Relaxed structures: Fm-3m SrO(100) on Pnma CsPbBr3(010)

5 cells of SrO(100) on 1 of CsPbBr3(010), with [031] along [001]; the film is strained by +3.5% and −2.5% in the plane and +0.0% along its normal. The learned potential PET-MAD placed the film on the substrate, for up to three pairs of terminations. DFT then relaxed up to 6 Å on each side of the interface, with the rest of the substrate held and the rest of the film rigid, and the same atoms of each slab alone.

The slab of Pnma CsPbBr3(010) alone (24 Br, 8 Cs and 8 Pb atoms), relaxed in r2SCAN+rVV10:
40
Lattice="7.9385 0 0 0 8.429 0 0 0 34.56" pbc="T T F"
Br 0.334 0.029 6.859
Br 3.622 4.257 6.864
Cs 7.91 3.66 7.146
Cs 4.011 7.874 7.146
Br 5.485 1.664 9.466
Br 6.424 5.88 9.468
Pb 3.96 4.213 9.787
Pb 0.011 8.424 9.783
Br 1.503 2.573 10.256
Br 2.468 6.785 10.255
Cs 3.791 0.582 12.818
Br 4.482 4.184 12.818
Cs 0.179 4.796 12.818
Br 7.426 8.398 12.818
Br 1.507 2.561 15.349
Br 2.463 6.776 15.349
Pb 0 0 15.757
Pb 3.969 4.215 15.757
Br 5.476 1.653 16.165
Br 6.432 5.868 16.165
Br 0.513 0.031 18.696
Cs 7.76 3.633 18.696
Br 3.457 4.245 18.696
Cs 4.148 7.847 18.696
Br 5.476 1.653 21.227
Br 6.432 5.868 21.227
Pb 0 0 21.636
Pb 3.969 4.215 21.636
Br 1.507 2.561 22.044
Br 2.463 6.776 22.044
Cs 3.79 0.561 24.602
Br 4.472 4.215 24.639
Cs 0.17 4.772 24.601
Br 7.425 8.419 24.638
Br 1.629 2.491 26.908
Br 2.325 6.701 26.902
Pb 7.885 0.084 27.47
Pb 4.009 4.298 27.472
Br 5.471 1.713 27.692
Br 6.422 5.931 27.701
